Relaxed surfaces of In2GaScO6 (Pna21)

Miller indices refer to the conventional cell with roughly a = 5.4 Å, b = 9.2 Å, c = 9.8 Å. A slab's termination, or an adsorbate's site, needn't be the most stable one. Unless it was free, the lattice is the bulk crystal's, which may come from another functional.

A (011) slab (8 Ga, 16 In, 48 O and 8 Sc atoms), relaxed in r2SCAN with the first 34 atoms held:
80
Lattice="5.4046 0 0 0 13.5875 0 0 0 28.0514" pbc="T T F"
O 3.499 4.891 11.595
O 4.608 11.684 11.595
O 2.801 1.881 12.011
In 1.772 3.812 12.011
O 5.305 8.675 12.011
In 0.931 10.605 12.011
Ga 4.54 1.59 12.58
O 0.774 5.878 12.618
Ga 3.567 8.384 12.58
O 1.929 12.672 12.618
O 0.027 3.138 13.163
O 2.675 9.932 13.163
Sc 4.353 5.072 13.346
Sc 3.753 11.866 13.346
O 4.631 0.206 13.826
O 3.476 7 13.826
O 2.556 4.303 14.225
O 0.146 11.097 14.225
Sc 1.651 6.215 14.576
Sc 1.051 13.008 14.576
O 1.906 1.153 14.887
O 0.796 7.947 14.887
In 1.014 2.995 15.146
In 1.688 9.788 15.146
O 5.259 5.281 15.278
O 2.848 12.075 15.278
In 3.633 0.659 15.932
O 4.579 2.473 15.936
In 4.474 7.453 15.932
O 3.528 9.267 15.936
In 3.717 4.266 16.515
O 2.729 6.254 16.519
In 4.39 11.06 16.515
O 5.378 13.047 16.519
O 0.487 4.818 7.51
O 2.215 11.611 7.51
O 0.725 1.522 7.858
O 1.977 8.316 7.858
Sc 1.287 6.448 8.139
Sc 1.415 13.242 8.139
In 1.59 3.306 8.297
In 1.113 10.1 8.297
O 3.082 5.974 8.692
O 5.025 12.768 8.692
O 3.538 2.959 8.846
O 4.569 9.753 8.846
In 4.48 1.185 9.257
In 3.627 7.979 9.257
In 4.404 4.731 9.707
In 3.703 11.525 9.707
O 2.635 0.017 9.767
O 0.067 6.811 9.767
O 0.798 3.803 10.17
O 1.905 10.597 10.17
O 0.105 1.054 11.082
O 2.597 7.848 11.082
Ga 1.822 0.442 11.41
Ga 0.881 7.236 11.41
O 1.933 3.369 16.892
O 0.77 10.163 16.892
O 2.659 0.542 17.842
O 0.044 7.336 17.842
Ga 1.759 6.71 18.134
Ga 0.943 13.503 18.134
O 4.707 4.266 18.375
O 3.4 11.059 18.375
In 1.09 3.208 18.739
In 1.612 10.002 18.739
O 0.001 1.368 18.829
O 2.701 8.161 18.829
O 1.928 5.213 19.153
O 0.774 12.007 19.153
Ga 3.617 1.08 19.447
Ga 4.49 7.874 19.447
O 2.799 2.671 19.94
O 5.308 9.465 19.94
Sc 3.642 4.707 19.957
Sc 4.465 11.501 19.957
O 4.359 6.409 20.477
O 3.748 13.203 20.477

A (010) slab (8 Ga, 16 In, 48 O and 8 Sc atoms), relaxed in r2SCAN:
80
Lattice="5.4046 0 0 0 9.9565 0 0 0 33.523" pbc="T T F"
O 2.33 2.972 7.145
O 5.193 0.496 7.563
In 3.779 1.85 7.927
In 1.38 3.91 8.628
O 4.787 3.519 8.899
Ga 0.756 9.853 8.946
O 0.581 7.981 9.082
O 2.534 0.425 9.162
O 2.612 5.69 9.207
Sc 4.259 6.978 9.202
O 2.044 3.104 10.427
O 5.252 0.564 10.497
O 5.156 5.875 10.589
Sc 1.567 6.904 10.625
O 3.362 8.06 10.606
In 3.794 4.195 10.665
Ga 3.511 9.933 10.673
In 0.953 1.956 11.747
O 2.721 5.619 12.11
O 0.761 7.943 12.103
O 2.656 0.667 12.183
O 4.637 3.036 12.155
In 4.442 6.884 12.586
In 1.65 9.161 13.5
Sc 3.769 1.975 13.588
O 1.934 3.048 13.606
Ga 1.851 4.91 13.6
O 0.134 0.804 13.739
O 3.501 8.266 13.742
O 0.107 5.49 13.843
O 2.813 5.524 15.086
O 2.855 0.824 15.165
O 0.809 8.256 15.168
Sc 1.062 1.965 15.28
O 4.632 3.047 15.266
Ga 4.542 4.903 15.329
In 4.375 9.19 15.381
In 1.77 6.937 16.404
O 5.38 0.679 16.728
O 1.908 3.036 16.69
O 0.025 5.657 16.795
O 3.497 8.015 16.833
In 3.635 1.958 17.119
In 1.029 4.212 18.142
Sc 4.343 6.944 18.243
Ga 0.863 9.881 18.194
O 0.773 8.026 18.257
O 2.592 0.546 18.437
O 4.595 3.278 18.355
O 2.55 5.802 18.358
O 5.298 0.511 19.68
O 1.904 3.288 19.781
O 5.27 5.782 19.784
Sc 1.636 6.954 19.935
O 3.47 8.026 19.917
Ga 3.554 9.888 19.923
In 3.755 4.182 20.023
In 0.962 1.905 20.937
O 2.749 5.645 21.34
O 2.683 0.641 21.413
O 4.644 2.965 21.42
O 0.768 8.014 21.368
In 4.452 6.934 21.776
O 0.249 0.897 22.934
Sc 3.838 1.925 22.898
O 2.043 3.082 22.917
Ga 1.894 4.955 22.851
In 1.61 9.173 22.858
O 0.153 5.542 23.026
O 3.361 8.082 23.096
O 2.793 0.711 24.316
Sc 1.146 2 24.321
O 4.824 3.003 24.441
O 2.871 5.404 24.361
Ga 4.649 4.875 24.577
O 0.618 8.498 24.624
In 4.024 8.888 24.895
In 1.626 6.828 25.596
O 0.212 5.475 25.96
O 3.075 7.95 26.378

A (001) slab (8 Ga, 16 In, 48 O and 8 Sc atoms), relaxed in r2SCAN with the first 44 atoms held:
80
Lattice="5.4046 0 0 0 9.246 0 0 0 34.0967" pbc="T T F"
Ga 0.864 1.458 11.712
Ga 3.567 3.165 11.712
In 1.688 6 12.428
In 4.39 7.869 12.428
O 3.528 6.224 13.349
O 0.826 7.644 13.349
O 3.499 0.066 13.601
O 0.774 1.487 13.574
O 3.476 3.136 13.574
O 0.796 4.557 13.601
Sc 4.353 1.472 14.66
Sc 1.651 3.151 14.66
In 4.474 4.987 14.675
In 1.772 8.882 14.675
O 2.556 1.593 15.821
O 5.259 3.03 15.821
O 0.027 0.022 15.953
O 2.729 4.601 15.953
O 0.099 6.3 16.09
O 2.801 7.569 16.09
Ga 1.838 6.081 16.69
Ga 4.54 7.788 16.69
In 1.014 1.377 17.407
In 3.717 3.246 17.407
O 4.579 1.601 18.327
O 1.877 3.021 18.327
O 4.608 4.689 18.579
O 1.929 6.11 18.552
O 4.631 7.759 18.552
O 1.906 9.18 18.579
Sc 3.753 6.095 19.638
Sc 1.051 7.774 19.638
In 3.633 0.364 19.653
In 0.931 4.259 19.653
O 0.146 6.216 20.8
O 2.848 7.653 20.8
O 2.675 4.645 20.931
O 5.378 9.224 20.931
O 2.603 1.677 21.068
O 5.305 2.946 21.068
Ga 0.864 1.458 21.668
Ga 3.567 3.165 21.668
In 1.688 6 22.385
In 4.39 7.869 22.385
In 0.713 1.236 7.886
In 3.416 3.387 7.886
O 4.137 1.489 8.04
O 1.435 3.134 8.04
O 4.595 4.801 8.515
O 1.893 9.068 8.515
O 1.873 6.038 8.783
O 4.576 7.831 8.783
Sc 3.657 6.24 9.617
Sc 0.955 7.629 9.617
In 3.561 0.209 9.742
In 0.858 4.414 9.742
O 0.062 6.18 10.91
O 2.764 7.689 10.91
O 5.37 0.026 10.955
O 2.563 1.72 10.975
O 5.266 2.903 10.975
O 2.667 4.597 10.955
O 3.576 6.144 23.261
O 0.873 7.725 23.261
O 0.691 1.518 23.485
O 3.394 3.105 23.485
O 0.917 4.92 23.943
O 3.62 8.949 23.943
In 4.282 4.769 24.699
In 1.579 9.1 24.699
Sc 4.337 1.545 24.862
Sc 1.635 3.078 24.862
O 2.524 1.493 25.641
O 5.227 3.13 25.641
Ga 1.478 5.996 25.617
Ga 4.18 7.873 25.617
O 5.263 0.039 25.937
O 2.561 4.584 25.937
O 5.115 6.335 25.936
O 2.413 7.534 25.936

A (112) slab (16 Ga, 32 In, 96 O and 16 Sc atoms), relaxed in r2SCAN with the first 68 atoms held:
160
Lattice="10.7097 0 0 -5.2548 13.6462 0 0 0 29.0147" pbc="T T F"
O 2.66 3.605 11.774
O 7.977 3.62 11.758
O 0.005 10.396 11.808
O 5.322 10.412 11.792
In -1.209 8.567 11.891
Sc 3.368 1.524 12.103
In 4.775 8.316 12.159
Ga 0.932 4.127 12.295
Ga -3.66 10.965 12.28
O 4.389 13.192 12.297
O -1.709 6.616 12.403
O 3.533 6.661 12.355
O -0.893 13.286 12.526
In 4.328 4.781 12.645
O 2.689 9.364 12.717
O 5.17 2.369 12.901
O -0.134 2.738 12.899
In 3.654 11.357 12.909
O -2.862 9.444 13.024
In 0.48 0.645 13.063
Sc 1.887 7.414 13.099
In 6.463 0.394 13.332
O 6.183 5.394 13.337
Ga 8.805 3.121 13.369
O 0.953 5.55 13.5
O 1.799 12.087 13.476
O -3.681 12.26 13.621
O 0.085 8.265 13.89
In 0.677 10.406 13.923
O 2.565 1.27 14.074
O 8.116 1.581 14.134
Sc -0.926 6.398 14.183
O 5.389 8.287 14.259
Sc -1.801 12.996 14.423
O 3.593 4.289 14.517
O 8.876 4.523 14.595
Ga 7.16 8.78 14.61
O -1.019 11.233 14.756
O 4.45 11.188 14.804
In 4.578 2.541 15.036
O -0.067 0.414 15.179
O 5.249 0.429 15.163
O -2.722 7.206 15.213
O 2.595 7.221 15.196
In 6.774 5.376 15.295
Sc 6.095 11.98 15.507
In 2.048 5.125 15.564
Ga 8.915 0.937 15.699
Ga 4.322 7.774 15.684
O 1.662 10.001 15.701
O 6.273 3.425 15.807
O 0.805 3.47 15.759
O -3.621 10.095 15.93
In 1.601 1.59 16.05
O -0.038 6.174 16.121
In 0.926 8.166 16.314
O -2.813 12.824 16.305
O 2.593 13.194 16.303
O 5.121 6.253 16.428
Sc -0.841 4.223 16.503
In 3.207 11.1 16.468
O 3.456 2.203 16.742
In -1.519 10.849 16.736
Ga 0.823 13.576 16.773
O 8.935 2.359 16.905
O -0.928 8.896 16.881
O 4.302 9.069 17.025
O 8.067 5.074 17.295
O -1.548 10.134 7.347
O 5.022 0.886 7.44
O 4.491 4.065 8.074
In -0.464 8.706 8.207
Ga 6.498 1.33 8.268
O 0.174 6.821 8.307
O -2.887 13.278 8.412
O 5.542 6.829 8.481
O 2.348 13.555 8.496
Ga 3.619 0.991 8.572
O 2.171 2.228 8.65
In -2.512 11.282 8.713
Sc 6.066 4.772 8.761
O 1.233 9.805 8.824
In 1.307 11.84 8.843
O 6.389 10.047 8.857
O 7.036 2.844 9.071
In 7.02 8.118 9.287
In 0.873 0.752 9.427
Ga 3.991 7.071 9.37
O -0.529 12.327 9.532
O 5.104 12.674 9.47
In 3.168 3.771 9.59
O 7.964 5.414 9.571
O 2.664 5.885 9.573
O 9.777 1.803 9.742
Sc 4.813 10.792 9.791
In 9.144 3.725 9.933
Ga 0.84 6.328 9.89
O -1.802 8.64 9.882
O 3.765 8.735 10.073
O 4.363 1.786 10.23
In 8.736 0.041 10.438
O 2.804 11.388 10.436
O 0.244 4.708 10.625
O 5.374 4.534 10.729
Sc 1.871 9.534 10.746
O -2.616 11.403 10.889
Sc 6.154 2.562 11.067
O 6.308 7.501 11.112
O 0.914 7.717 11.172
O 7.002 0.783 11.319
Ga -0.889 11.955 11.276
O 1.676 0.814 11.37
In 7.297 5.723 11.622
In -2.08 7.253 17.31
O 5.257 11.781 17.4
Sc 7.024 3.207 17.587
O 2.617 5.145 17.587
O 0.099 12.063 17.554
Sc 6.134 9.804 17.889
O 1.011 1.286 17.962
O 6.109 1.37 17.966
Ga 4.383 5.62 18.001
O 1.712 8.075 18.175
O 6.939 7.995 18.256
O -0.128 3.956 18.625
O 5.375 4.118 18.598
O -2.773 10.955 18.587
In -3.43 13.048 18.556
In 3.926 2.343 18.72
O 2.593 10.916 18.664
In 9.955 1.575 18.892
Ga 1.583 4.603 19.077
Sc 3.39 8.805 19.072
O 8.522 0.103 19.239
Ga 0.867 11.412 19.155
O 3.465 0.425 19.313
O -1.359 6.888 19.339
O 4.223 6.839 19.366
In 4.376 11.972 19.429
O 8.157 2.813 19.511
In -1.819 4.815 19.569
O 5.032 9.972 19.563
Sc 6.921 1.055 19.821
In 0.499 7.93 19.839
O -0.183 10.001 19.775
O 2.927 3.697 19.929
O -4.914 13.34 19.988
In 7.298 7.47 20.239
O 1.193 5.906 20.329
Ga -1.968 10.459 20.302
O 0.79 12.908 20.284
O 7.197 5.436 20.619
O 5.368 2.069 20.762
In 5.372 4.195 20.813
O 2.409 8.338 20.811
Sc 3.065 6.434 21.007
Sc -0.967 13.595 20.982
O -2.675 9.046 21.164
O -1.862 11.986 21.248
O 4.409 5.457 22.001
